Relaxed point defects in HfSi2 (Cmcm)

Each is one defect in a periodic cell, named by the atoms that it adds and removes. Nearby atoms may have rearranged, and its site needn't be the most stable one. Unless it was free, the lattice is the bulk crystal's, which may come from another functional.

P in place of one Hf atom (Hf17PSi36), relaxed in r2SCAN:
54
Lattice="-5.4832 7.2934 -3.6424 5.4832 7.2934 -3.6424 -1.8277 -7.2934 -7.2848" pbc="T T T"
Si -3.644 3.62 -11.86
Si -0.011 3.619 -11.859
Hf -1.827 5.73 -11.832
Si -5.502 -0.756 -10.019
Si -1.829 -0.804 -10.017
Si 1.847 -0.756 -10.017
Hf -3.644 1.516 -10.015
Hf -0.014 1.513 -10.015
Si -1.829 3.624 -10.022
Si -5.383 3.691 -10.013
Si 1.732 3.679 -10.016
Si -3.666 6.528 -10.032
Si 0.011 6.536 -10.029
Hf -1.825 8.816 -9.99
Si -1.826 -3.598 -8.296
Hf -3.657 -1.563 -8.213
Hf 0.001 -1.56 -8.211
Si -1.828 0.736 -8.19
Si -5.576 0.777 -8.243
Si 1.918 0.778 -8.239
Si -3.64 3.622 -8.176
Si -0.015 3.616 -8.177
Hf -1.828 5.734 -8.201
Hf 1.82 5.73 -8.186
Si 0.006 8.049 -8.185
Si -1.825 10.93 -8.196
Hf 0.003 13.023 -8.207
Si 3.657 3.678 -8.1
P -1.818 -4.954 -6.399
Si -1.828 -0.813 -6.369
Hf -3.665 1.509 -6.386
Hf 0.004 1.509 -6.377
Si -5.463 3.618 -6.355
Si -1.827 3.62 -6.367
Si 1.805 3.614 -6.359
Si -3.636 6.526 -6.356
Si -0.005 6.484 -6.375
Si 3.64 6.536 -6.358
Hf -1.832 8.802 -6.37
Hf 1.835 8.799 -6.362
Si 0.001 10.914 -6.383
Si 1.83 0.739 -4.552
Si -1.836 0.756 -4.563
Si -0.004 3.633 -4.554
Si -0.002 8.031 -4.557
Hf 0.008 -1.553 -4.533
Si -3.655 3.628 -4.549
Hf -1.822 5.721 -4.544
Hf 1.817 5.723 -4.541
Si -3.744 8.069 -4.51
Si 3.747 8.073 -4.504
Hf -0.003 1.514 -2.758
Si -1.845 3.607 -2.743
Si 1.842 3.606 -2.745

P in place of one Si atom (Hf18PSi35), relaxed in r2SCAN:
54
Lattice="-5.4832 7.2934 -3.6424 5.4832 7.2934 -3.6424 -1.8277 -7.2934 -7.2848" pbc="T T T"
Si -3.658 3.649 -11.841
Si 0.003 3.651 -11.841
Hf -1.828 5.744 -11.84
Si -5.476 -0.787 -10.011
Si -1.827 -0.769 -10.006
Si 1.821 -0.782 -10.013
Hf -3.661 1.544 -10.017
Hf 0.005 1.545 -10.017
Si -5.492 3.622 -10.015
Si -1.829 3.639 -10.012
Si 1.836 3.623 -10.015
Si -3.651 6.511 -10.016
Si -0.003 6.512 -10.015
Hf -1.828 8.836 -10.017
Si -1.827 -3.662 -8.195
Hf -0.026 -1.551 -8.166
Hf -3.629 -1.549 -8.165
Si -5.484 0.768 -8.193
Si -1.829 0.84 -8.209
Si 1.827 0.77 -8.193
Si 3.656 3.632 -8.203
Si -3.659 3.652 -8.196
Si 0.005 3.652 -8.196
Hf -1.827 5.744 -8.191
Hf 1.853 5.743 -8.223
Si -0.002 8.069 -8.198
Hf -0.003 13.041 -8.2
Hf -1.827 -5.774 -6.374
P -1.826 -0.725 -6.375
Hf -3.649 1.546 -6.375
Hf -0.007 1.545 -6.374
Si -5.491 3.647 -6.375
Si -1.828 3.644 -6.369
Si 1.834 3.647 -6.375
Si -3.66 6.511 -6.381
Si 0.006 6.518 -6.378
Si 3.655 6.525 -6.385
Hf -1.829 8.835 -6.377
Hf 1.824 8.842 -6.375
Si -0.004 10.935 -6.371
Hf -0.026 -1.55 -4.581
Si 1.829 0.774 -4.556
Si -3.656 3.654 -4.558
Si 0.003 3.652 -4.555
Si 3.655 3.651 -4.558
Hf 1.827 5.748 -4.554
Si -3.654 8.055 -4.554
Si -0.001 8.071 -4.554
Si 3.654 8.065 -4.554
Si -1.829 0.84 -4.54
Hf -1.824 5.749 -4.548
Hf 0.005 1.544 -2.733
Si -1.827 3.643 -2.726
Si 1.829 3.644 -2.725

Sb in place of one Hf atom (Hf17SbSi36), relaxed in r2SCAN:
54
Lattice="-5.4832 7.2934 -3.6424 5.4832 7.2934 -3.6424 -1.8277 -7.2934 -7.2848" pbc="T T T"
Si -3.638 3.636 -11.859
Si -0.011 3.635 -11.857
Hf -1.824 5.726 -11.825
Si -5.478 -0.816 -10.019
Si -1.825 -0.777 -10.02
Si 1.833 -0.81 -10.019
Hf -3.642 1.539 -10.014
Hf -0.009 1.537 -10.013
Si -1.822 3.64 -10.024
Si -5.312 3.765 -10.01
Si 1.672 3.753 -10.012
Si -3.656 6.508 -10.01
Si 0.01 6.516 -10.01
Hf -1.823 8.831 -10.014
Si -1.823 -3.522 -8.369
Hf -3.645 -1.544 -8.21
Hf -0.002 -1.541 -8.21
Si -5.506 0.712 -8.213
Si 1.86 0.712 -8.209
Si -1.823 0.763 -8.192
Si -3.63 3.64 -8.171
Si -0.015 3.635 -8.173
Hf -1.818 5.744 -8.196
Hf 1.818 5.763 -8.18
Si 0.004 8.069 -8.193
Si -1.822 10.939 -8.198
Hf 0.008 13.02 -8.209
Si 3.658 3.77 -8.022
Sb -1.808 -5.274 -6.386
Si -1.824 -0.773 -6.364
Hf -3.656 1.526 -6.379
Hf 0.008 1.521 -6.371
Si -1.819 3.628 -6.362
Si 1.804 3.629 -6.354
Si -3.625 6.495 -6.374
Si -0.003 6.511 -6.375
Si 3.64 6.515 -6.371
Hf -1.826 8.819 -6.376
Hf 1.833 8.816 -6.367
Si 0.004 10.922 -6.386
Si -5.454 3.633 -6.349
Hf -1.806 5.719 -4.551
Si 0.001 8.055 -4.556
Hf 0.013 -1.524 -4.528
Si -1.827 0.782 -4.547
Si 1.837 0.753 -4.547
Si -3.648 3.637 -4.549
Si -0.001 3.636 -4.549
Hf 1.811 5.725 -4.547
Si -3.665 7.994 -4.542
Si 3.679 8.008 -4.533
Si 1.849 3.621 -2.75
Hf 0.006 1.521 -2.724
Si -1.839 3.618 -2.745

Sb in place of one Si atom (Hf18SbSi35), relaxed in r2SCAN:
54
Lattice="-5.4832 7.2934 -3.6424 5.4832 7.2934 -3.6424 -1.8277 -7.2934 -7.2848" pbc="T T T"
Si -3.654 3.652 -11.821
Si 0.001 3.652 -11.842
Hf -1.83 5.749 -11.835
Si -5.495 -0.774 -10.012
Si -1.816 -0.771 -10.012
Si 1.83 -0.78 -10.02
Hf -3.659 1.545 -10.015
Hf 0.006 1.543 -10.02
Si -1.825 3.644 -10.013
Si 1.854 3.646 -10.045
Si -3.656 6.514 -10.023
Si 0.002 6.512 -10.025
Hf -1.828 8.841 -10.021
Si 0.097 3.649 -8.289
Si -3.75 3.651 -8.29
Si -1.827 -3.64 -8.218
Hf -3.655 -1.542 -8.201
Hf 0.003 -1.543 -8.196
Si -5.497 0.774 -8.201
Si -1.826 0.762 -8.191
Si 1.839 0.769 -8.205
Si 3.654 3.651 -8.2
Hf -1.827 5.782 -8.238
Hf 1.828 5.753 -8.196
Si -0.012 8.066 -8.195
Hf -0.003 13.045 -8.194
Hf -1.83 -5.746 -6.383
Si -0.032 -3.649 -6.396
Si -1.828 -0.791 -6.376
Hf -3.703 1.508 -6.376
Hf 0.048 1.507 -6.376
Si -5.49 3.641 -6.373
Sb -1.828 3.643 -6.369
Si 1.833 3.641 -6.371
Si -3.652 6.535 -6.37
Si -0.002 6.536 -6.368
Si 3.656 6.511 -6.373
Hf -1.827 8.84 -6.367
Hf 1.823 8.834 -6.372
Si -0.029 10.936 -6.342
Hf -0.001 -1.541 -4.553
Si -1.829 0.755 -4.556
Si 1.84 0.774 -4.552
Si 3.657 3.649 -4.557
Hf 1.832 5.752 -4.551
Si 3.656 8.069 -4.556
Si -3.753 3.649 -4.463
Si 0.098 3.65 -4.463
Hf -1.828 5.786 -4.503
Si -3.657 8.078 -4.548
Si 0 8.081 -4.545
Hf 0.005 1.54 -2.732
Si -1.832 3.643 -2.728
Si 1.859 3.644 -2.704

As in place of one Hf atom (AsHf17Si36), relaxed in r2SCAN:
54
Lattice="-5.4832 7.2934 -3.6424 5.4832 7.2934 -3.6424 -1.8277 -7.2934 -7.2848" pbc="T T T"
Si -3.643 3.634 -11.832
Si -0.004 3.633 -11.832
Hf -1.823 5.74 -11.815
Si -5.496 -0.765 -9.994
Si -1.825 -0.778 -10.003
Si 1.851 -0.765 -9.993
Hf -3.631 1.524 -9.993
Hf -0.018 1.522 -9.995
Si -1.824 3.636 -10.006
Si -5.384 3.686 -9.995
Si 1.739 3.68 -9.998
Si -3.656 6.55 -10.019
Si 0.011 6.556 -10.018
Hf -1.824 8.827 -9.98
Si -1.823 -3.448 -8.418
Hf -3.665 -1.531 -8.198
Hf 0.018 -1.529 -8.196
Si -5.566 0.81 -8.233
Si -1.823 0.757 -8.173
Si 1.919 0.809 -8.231
Si -3.631 3.627 -8.164
Si -0.013 3.625 -8.166
Hf -1.821 5.745 -8.19
Hf 1.834 5.725 -8.186
Si 0.011 8.055 -8.169
Si -1.815 10.934 -8.189
Hf 0.008 13.011 -8.197
Si 3.659 3.625 -8.131
As -1.818 -5.15 -6.811
Si -1.824 -0.79 -6.358
Hf -3.653 1.518 -6.362
Hf 0.007 1.516 -6.356
Si -1.821 3.625 -6.357
Si -3.636 6.485 -6.362
Si 0.005 6.487 -6.367
Si 3.646 6.491 -6.362
Hf -1.831 8.815 -6.351
Si 0.005 10.919 -6.362
Si -5.468 3.624 -6.346
Si 1.819 3.624 -6.349
Hf 1.844 8.811 -6.344
Si 0.005 3.639 -4.56
Hf 0.001 -1.563 -4.533
Si 1.829 0.746 -4.527
Si -1.826 0.761 -4.534
Si -3.659 3.631 -4.546
Hf -1.811 5.719 -4.537
Hf 1.817 5.723 -4.53
Si -3.683 8.004 -4.517
Si 0.003 8.041 -4.548
Si 3.694 8.006 -4.512
Hf 0.002 1.53 -2.706
Si -1.855 3.625 -2.74
Si 1.862 3.625 -2.74

As in place of one Si atom (AsHf18Si35), relaxed in r2SCAN:
54
Lattice="-5.4832 7.2934 -3.6424 5.4832 7.2934 -3.6424 -1.8277 -7.2934 -7.2848" pbc="T T T"
Si -3.649 3.656 -11.828
Si 0.004 3.653 -11.839
Hf -1.822 5.755 -11.831
Si -5.479 -0.773 -10.016
Si -1.824 -0.782 -10.021
Si 1.834 -0.775 -10.014
Hf -3.652 1.549 -10.012
Hf 0.005 1.545 -10.016
Si -1.822 3.644 -10.005
Si 1.844 3.645 -10.029
Si -3.646 6.514 -10.013
Si 0.002 6.516 -10.013
Hf -1.823 8.847 -10.02
Si -3.705 3.654 -8.251
Si -1.822 -3.638 -8.206
Hf -3.653 -1.539 -8.199
Hf 0.006 -1.538 -8.193
Si -5.479 0.777 -8.191
Si -1.823 0.756 -8.197
Si 1.833 0.776 -8.193
Si 0.061 3.652 -8.25
Si 3.66 3.654 -8.2
Hf -1.822 5.745 -8.192
Hf 1.832 5.754 -8.194
Si 0 8.077 -8.2
Si -1.822 10.947 -8.196
Hf 0.006 13.049 -8.192
Hf -1.823 -5.747 -6.375
Si -0.011 -3.647 -6.381
Si -1.825 -0.784 -6.374
Hf -3.656 1.554 -6.375
Hf 0.009 1.553 -6.374
Si -5.478 3.647 -6.371
As -1.824 3.644 -6.366
Si 1.83 3.647 -6.37
Si -3.654 6.539 -6.372
Si 0.009 6.54 -6.372
Si 3.661 6.51 -6.368
Hf -1.823 8.844 -6.371
Hf 1.831 8.838 -6.373
Si -0.009 10.94 -6.355
Hf 0.005 -1.538 -4.551
Si 1.836 0.781 -4.559
Si 3.661 8.07 -4.551
Si -1.824 0.754 -4.548
Si -3.707 3.653 -4.5
Si 0.062 3.653 -4.501
Hf -1.826 5.747 -4.549
Hf 1.833 5.755 -4.55
Si -3.648 8.077 -4.547
Si 0 8.077 -4.546
Hf 0.007 1.545 -2.731
Si -1.826 3.644 -2.733
Si 1.846 3.647 -2.716

Al in place of one Hf atom (AlHf17Si36), relaxed in r2SCAN:
54
Lattice="-5.4832 7.2934 -3.6424 5.4832 7.2934 -3.6424 -1.8277 -7.2934 -7.2848" pbc="T T T"
Si -3.648 3.642 -11.842
Si -0.008 3.643 -11.84
Hf -1.828 5.739 -11.827
Si -5.507 -0.76 -10.015
Si -1.828 -0.79 -10.017
Si 1.851 -0.76 -10.014
Hf -3.644 1.539 -10.017
Hf -0.012 1.539 -10.016
Si -5.468 3.634 -10.017
Si -1.828 3.644 -10.024
Si 1.812 3.633 -10.015
Si -3.663 6.525 -10.027
Si 0.006 6.533 -10.026
Hf -1.828 8.831 -10.016
Si -1.827 -3.641 -8.213
Hf -3.651 -1.559 -8.201
Hf -0.006 -1.56 -8.2
Si -5.53 0.797 -8.229
Si -1.827 0.758 -8.194
Si 1.872 0.791 -8.223
Si -3.645 3.646 -8.193
Si -0.011 3.645 -8.195
Si 3.655 3.65 -8.174
Hf 1.83 5.736 -8.198
Hf -1.828 5.755 -8.199
Si 0.005 8.064 -8.193
Hf 0.001 13.028 -8.205
Al -1.827 -5.526 -6.378
Si -1.827 -0.783 -6.371
Hf -3.659 1.529 -6.384
Hf 0.002 1.531 -6.375
Si -5.479 3.638 -6.361
Si -1.829 3.635 -6.376
Si 1.823 3.636 -6.369
Si -3.653 6.528 -6.366
Si 0.001 6.506 -6.379
Si 3.652 6.533 -6.365
Hf -1.831 8.822 -6.375
Hf 1.835 8.821 -6.364
Si 0.002 10.926 -6.373
Hf -0.003 -1.554 -4.551
Si -1.83 0.772 -4.555
Si 1.826 0.757 -4.553
Si -3.655 3.64 -4.551
Si -0.001 3.648 -4.553
Si 3.655 3.646 -4.552
Hf -1.828 5.744 -4.552
Si 0 8.05 -4.557
Hf 1.828 5.747 -4.547
Si -3.7 8.083 -4.524
Si 3.705 8.088 -4.517
Hf -0.001 1.535 -2.73
Si -1.831 3.634 -2.737
Si 1.831 3.633 -2.738

Al in place of one Si atom (AlHf18Si35), relaxed in r2SCAN:
54
Lattice="-5.4832 7.2934 -3.6424 5.4832 7.2934 -3.6424 -1.8277 -7.2934 -7.2848" pbc="T T T"
Si -3.655 3.65 -11.839
Si 0.005 3.652 -11.839
Hf -1.827 5.748 -11.839
Si -5.49 -0.775 -10.008
Si 1.832 -0.773 -10.017
Si -1.813 -0.749 -9.994
Hf -3.655 1.538 -10.025
Hf 0.008 1.545 -10.021
Si -5.475 3.646 -10.014
Si -1.823 3.642 -10.022
Si 1.833 3.648 -10.01
Si -3.66 6.533 -10.024
Si 0.011 6.529 -10.025
Hf -1.824 8.835 -10.009
Si -1.822 -3.64 -8.194
Hf -3.647 -1.541 -8.192
Hf 0.005 -1.539 -8.194
Si -5.487 0.781 -8.202
Si -1.822 0.834 -8.175
Si 1.841 0.781 -8.203
Si -3.665 3.654 -8.201
Si 0.017 3.656 -8.201
Si 3.658 3.656 -8.194
Hf -1.824 5.777 -8.242
Hf 1.839 5.758 -8.195
Si -0.002 8.048 -8.176
Hf -0.004 13.049 -8.197
Hf -1.821 -5.747 -6.379
Si -1.822 -0.749 -6.373
Hf -3.694 1.517 -6.369
Hf 0.049 1.518 -6.369
Si -5.481 3.646 -6.373
Al -1.823 3.646 -6.372
Si 1.837 3.647 -6.372
Si -3.626 6.466 -6.371
Si -0.02 6.467 -6.371
Si 3.659 6.543 -6.384
Hf -1.823 8.833 -6.368
Hf 1.829 8.837 -6.367
Si 0.007 10.937 -6.379
Hf -0.002 -1.537 -4.554
Si -1.822 0.831 -4.568
Si 3.658 3.653 -4.55
Hf 1.838 5.758 -4.55
Si -3.652 8.05 -4.561
Si 0.007 8.053 -4.56
Si 3.66 8.074 -4.552
Si 1.839 0.757 -4.533
Si -3.664 3.654 -4.54
Si 0.017 3.655 -4.54
Hf -1.82 5.78 -4.502
Hf 0.008 1.543 -2.725
Si -1.82 3.643 -2.723
Si 1.832 3.646 -2.733

Y in place of one Hf atom (Hf17Si36Y), relaxed in r2SCAN:
54
Lattice="-5.4832 7.2934 -3.6424 5.4832 7.2934 -3.6424 -1.8277 -7.2934 -7.2848" pbc="T T T"
Si -3.655 3.66 -11.84
Si -0.002 3.66 -11.839
Hf -1.828 5.753 -11.836
Si -5.454 -0.794 -10.019
Si -1.828 -0.771 -10.02
Si 1.798 -0.794 -10.02
Hf -3.647 1.554 -10.016
Hf -0.008 1.552 -10.016
Si -5.457 3.678 -10.014
Si -1.827 3.654 -10.023
Si 1.803 3.677 -10.015
Si -3.661 6.502 -10.005
Si 0.006 6.505 -10.01
Hf -1.828 8.839 -10.023
Si -1.829 -3.611 -8.219
Hf -3.645 -1.539 -8.198
Hf -0.011 -1.54 -8.198
Si -5.441 0.74 -8.172
Si 1.786 0.735 -8.17
Si -1.827 0.772 -8.193
Si -3.652 3.659 -8.193
Si -0.003 3.656 -8.192
Si 3.654 3.689 -8.17
Hf -1.823 5.756 -8.197
Hf 1.82 5.763 -8.189
Si 0.001 8.073 -8.204
Hf 0.002 13.044 -8.202
Y -1.828 -5.779 -6.373
Si -1.828 -0.773 -6.367
Hf -3.644 1.547 -6.365
Hf -0.01 1.542 -6.359
Si -5.48 3.65 -6.368
Si -1.824 3.646 -6.377
Si 1.824 3.643 -6.375
Si -3.641 6.501 -6.383
Si -0.003 6.528 -6.379
Si 3.642 6.499 -6.379
Hf -1.818 8.843 -6.39
Hf 1.816 8.843 -6.383
Si 0.001 10.948 -6.376
Si 1.831 0.772 -4.552
Si -3.654 3.659 -4.553
Si 3.653 3.658 -4.559
Hf -1.813 5.74 -4.557
Hf 1.811 5.74 -4.557
Si -3.61 8.029 -4.58
Si 3.612 8.031 -4.579
Si -0.001 8.071 -4.555
Hf 0.002 -1.527 -4.542
Si -1.831 0.774 -4.543
Si -0.001 3.647 -4.549
Hf 0.001 1.536 -2.724
Si -1.823 3.641 -2.733
Si 1.824 3.642 -2.735

Y in place of one Si atom (Hf18Si35Y), relaxed in r2SCAN:
54
Lattice="-5.4832 7.2934 -3.6424 5.4832 7.2934 -3.6424 -1.8277 -7.2934 -7.2848" pbc="T T T"
Si -3.629 3.666 -11.858
Si -0.03 3.655 -11.864
Hf -1.827 5.779 -11.835
Si -5.557 -0.7 -10.066
Si 1.905 -0.713 -10.068
Si -1.833 -0.728 -10.048
Hf -3.644 1.566 -10.009
Hf -0.013 1.563 -10.017
Si -5.36 3.692 -10.017
Si -1.826 3.663 -10.013
Si 1.705 3.689 -10.014
Si -3.697 6.554 -10.02
Si 0.041 6.551 -10.021
Hf -1.827 8.846 -10.012
Hf -3.816 -1.501 -8.402
Hf 0.156 -1.5 -8.411
Si -1.826 -3.603 -8.334
Si -5.494 0.811 -8.208
Si 1.839 0.809 -8.21
Si -3.62 3.647 -8.166
Si -0.034 3.644 -8.168
Hf -1.828 5.768 -8.202
Si -0.005 8.068 -8.181
Si -1.813 10.956 -8.2
Si -1.83 0.598 -8.13
Si 3.653 3.688 -8.062
Hf 1.676 5.779 -7.983
Hf -1.827 -5.608 -6.378
Y -1.828 -1.596 -6.378
Hf -3.649 1.516 -6.367
Hf -0.007 1.52 -6.369
Si -1.828 3.632 -6.355
Hf 1.827 8.825 -6.377
Hf -1.818 8.862 -6.378
Si 0.006 10.946 -6.396
Si -5.449 3.616 -6.345
Si 1.795 3.619 -6.338
Si -0.071 6.54 -6.32
Si -3.589 6.566 -6.32
Si 3.659 6.564 -6.334
Si -1.826 0.586 -4.619
Si -3.649 3.633 -4.553
Si -0.022 3.646 -4.557
Hf -5.469 5.765 -4.579
Hf 1.828 5.77 -4.55
Si -0.008 8.114 -4.56
Si -3.658 8.164 -4.554
Si 1.836 0.783 -4.542
Hf -1.841 5.761 -4.523
Si 3.667 8.145 -4.545
Hf 0.155 -1.508 -4.349
Si -1.856 3.629 -2.764
Si 1.85 3.638 -2.771
Hf -0.009 1.549 -2.743

In in place of one Hf atom (Hf17InSi36), relaxed in r2SCAN:
54
Lattice="-5.4832 7.2934 -3.6424 5.4832 7.2934 -3.6424 -1.8277 -7.2934 -7.2848" pbc="T T T"
Si -3.639 3.651 -11.849
Si -0.008 3.652 -11.847
Hf -1.823 5.742 -11.824
Si -5.476 -0.807 -10.015
Si -1.823 -0.776 -10.019
Si 1.83 -0.813 -10.014
Hf -0.007 1.549 -10.013
Hf -3.64 1.55 -10.013
Si -5.375 3.721 -10.008
Si -1.823 3.654 -10.025
Si 1.728 3.721 -10.007
Si -3.657 6.506 -10.007
Si 0.011 6.519 -10.01
Hf -1.826 8.832 -10.024
Si -1.821 -3.558 -8.306
Hf -3.64 -1.546 -8.201
Hf -0.007 -1.548 -8.197
Si -5.487 0.741 -8.204
Si 1.836 0.727 -8.196
Si -1.821 0.772 -8.194
Si -0.012 3.649 -8.182
Si -3.632 3.653 -8.181
Hf -1.817 5.757 -8.196
Hf 1.826 5.753 -8.188
Si 0.004 8.077 -8.198
Hf 0.008 13.027 -8.205
Si 3.657 3.724 -8.098
In -1.826 -5.495 -6.41
Si -1.824 -0.76 -6.361
Hf -3.648 1.534 -6.375
Hf 0.003 1.529 -6.365
Si -5.466 3.641 -6.35
Si -1.82 3.638 -6.368
Si 1.814 3.635 -6.36
Si -3.634 6.497 -6.38
Si 0.003 6.524 -6.379
Si 3.646 6.503 -6.375
Hf -1.821 8.829 -6.382
Hf 1.831 8.828 -6.368
Si 0.005 10.934 -6.377
Si -3.647 3.646 -4.552
Si 3.659 3.651 -4.56
Hf -1.807 5.735 -4.555
Si -3.638 8.007 -4.554
Si 0.003 8.064 -4.555
Hf 0.005 -1.538 -4.539
Si -1.824 0.785 -4.538
Si 1.834 0.761 -4.547
Si 0.003 3.642 -4.547
Hf 1.816 5.738 -4.549
Si 3.652 8.012 -4.544
Hf 0.007 1.527 -2.709
Si -1.831 3.632 -2.738
Si 1.841 3.633 -2.741

In in place of one Si atom (Hf18InSi35), relaxed in r2SCAN:
54
Lattice="-5.4832 7.2934 -3.6424 5.4832 7.2934 -3.6424 -1.8277 -7.2934 -7.2848" pbc="T T T"
Si -3.654 3.649 -11.828
Si 0.005 3.652 -11.839
Hf -1.829 5.748 -11.837
Si -5.497 -0.773 -10.005
Si 1.833 -0.774 -10.019
Si -1.807 -0.747 -9.991
Hf -3.657 1.538 -10.023
Hf 0.012 1.544 -10.023
Si -1.821 3.644 -10.017
Si 1.847 3.65 -10.026
Si -3.661 6.529 -10.027
Si 0.012 6.527 -10.03
Hf -1.824 8.837 -10.011
Si -3.72 3.654 -8.253
Si 0.074 3.656 -8.254
Hf -1.823 5.804 -8.268
Si -1.822 -3.639 -8.206
Hf -3.648 -1.541 -8.197
Hf 0.007 -1.541 -8.194
Si -5.496 0.781 -8.205
Si -1.82 0.823 -8.173
Si 1.847 0.776 -8.208
Si 3.657 3.656 -8.192
Hf 1.838 5.758 -8.196
Si -0.008 8.05 -8.178
Si -1.824 10.944 -8.195
Hf -0.006 13.05 -8.196
Hf -1.823 -5.745 -6.384
Si -0.009 -3.646 -6.383
Si -1.822 -0.758 -6.375
Hf -3.723 1.488 -6.37
Hf 0.077 1.489 -6.369
Si -5.479 3.643 -6.375
In -1.823 3.643 -6.371
Si 1.835 3.644 -6.373
Si -3.624 6.481 -6.369
Si -0.021 6.484 -6.368
Si 3.659 6.538 -6.384
Hf -1.823 8.833 -6.363
Hf 1.826 8.835 -6.366
Si -0.009 10.937 -6.363
Hf -0.002 -1.536 -4.553
Si -1.822 0.815 -4.57
Si -3.654 8.056 -4.556
Si 0.008 8.062 -4.554
Si 3.661 8.074 -4.554
Si 1.845 0.757 -4.534
Si -3.721 3.653 -4.488
Si 0.072 3.655 -4.487
Hf -1.82 5.81 -4.472
Hf 1.84 5.76 -4.549
Hf 0.011 1.541 -2.724
Si -1.823 3.645 -2.727
Si 1.849 3.646 -2.72

Re in place of one Hf atom (Hf17ReSi36), relaxed in r2SCAN:
54
Lattice="-5.4832 7.2934 -3.6424 5.4832 7.2934 -3.6424 -1.8277 -7.2934 -7.2848" pbc="T T T"
Si -3.661 3.633 -11.83
Si 0.017 3.632 -11.828
Hf -1.823 5.721 -11.821
Si -5.508 -0.803 -10.015
Si -1.824 -0.787 -10.015
Si 1.86 -0.809 -10.015
Hf -3.653 1.521 -10.012
Hf 0.009 1.522 -10.017
Si -1.825 3.622 -10.021
Si -5.47 3.655 -10.01
Si 1.825 3.656 -10.015
Si -3.647 6.548 -10.042
Si 0.002 6.547 -10.035
Hf -1.825 8.829 -10.01
Si -5.584 0.823 -8.276
Si 1.938 0.824 -8.28
Si -1.825 -3.616 -8.182
Hf -3.653 -1.554 -8.2
Hf 0.005 -1.554 -8.196
Si -1.823 0.758 -8.201
Si -3.654 3.641 -8.206
Si 0.005 3.646 -8.21
Si 3.664 3.681 -8.187
Hf 1.834 5.748 -8.195
Hf -1.829 5.751 -8.205
Si 0 8.072 -8.189
Si -1.828 10.925 -8.176
Hf 0.004 13.003 -8.214
Si -1.824 -0.803 -6.377
Hf -3.667 1.527 -6.398
Hf 0.026 1.531 -6.409
Si -5.482 3.633 -6.372
Si -1.823 3.632 -6.378
Si 1.833 3.643 -6.379
Si -3.658 6.548 -6.35
Si 0.004 6.503 -6.373
Si 3.667 6.545 -6.356
Hf 1.855 8.812 -6.351
Si 0.005 10.9 -6.37
Re -1.819 -5.377 -6.348
Hf -1.846 8.812 -6.336
Si -1.816 0.77 -4.564
Si 1.831 0.773 -4.553
Si 0.003 3.646 -4.568
Hf -1.827 5.736 -4.554
Hf 0.009 -1.543 -4.543
Si -3.643 3.626 -4.543
Hf 1.834 5.738 -4.548
Si -3.763 8.12 -4.464
Si 0.005 8.052 -4.544
Si 3.773 8.109 -4.466
Hf 0.003 1.536 -2.737
Si -1.823 3.627 -2.73
Si 1.829 3.626 -2.721

Re in place of one Si atom (Hf18ReSi35), relaxed in r2SCAN:
54
Lattice="-5.4832 7.2934 -3.6424 5.4832 7.2934 -3.6424 -1.8277 -7.2934 -7.2848" pbc="T T T"
Si -3.654 3.668 -11.825
Si 0.001 3.654 -11.835
Hf -1.824 5.758 -11.85
Si 1.87 -0.739 -10.053
Si -5.522 -0.723 -10.05
Si -1.83 -0.705 -10.045
Hf -3.636 1.541 -9.989
Hf -0.018 1.536 -9.99
Si -1.825 3.647 -10.002
Si 1.862 3.719 -10.015
Si -3.636 6.559 -10.018
Si -0.019 6.558 -10.016
Hf -1.829 8.846 -10.015
Hf -3.756 -1.506 -8.284
Hf 0.096 -1.505 -8.293
Si -1.832 -3.582 -8.194
Si -5.498 0.792 -8.204
Si 1.841 0.787 -8.207
Si -3.645 3.656 -8.184
Si -0.012 3.656 -8.183
Si 3.654 3.717 -8.21
Hf -1.829 5.77 -8.181
Si -0.01 8.087 -8.189
Hf 0.01 13.059 -8.209
Hf 1.727 5.79 -8.099
Si -1.828 0.494 -8.016
Hf -1.831 -5.706 -6.383
Si -0.037 -3.575 -6.371
Re -1.824 -1.501 -6.375
Hf -3.665 1.532 -6.378
Hf 0.011 1.536 -6.378
Si -5.483 3.648 -6.377
Si -1.829 3.642 -6.365
Si 1.829 3.654 -6.372
Hf 1.842 8.826 -6.395
Hf -1.829 8.869 -6.366
Si 0.013 10.946 -6.38
Si -3.616 6.57 -6.337
Si -0.043 6.563 -6.338
Si 3.659 6.573 -6.347
Si -1.826 0.492 -4.733
Si -3.649 3.641 -4.566
Si -0.012 3.65 -4.558
Si 3.661 3.669 -4.567
Hf 1.825 5.772 -4.555
Si -3.658 8.147 -4.552
Si 0.002 8.136 -4.551
Si 3.654 8.125 -4.554
Hf 0.105 -1.502 -4.46
Si 1.839 0.793 -4.548
Hf -1.834 5.767 -4.537
Hf -0.014 1.529 -2.765
Si -1.827 3.643 -2.74
Si 1.811 3.655 -2.734
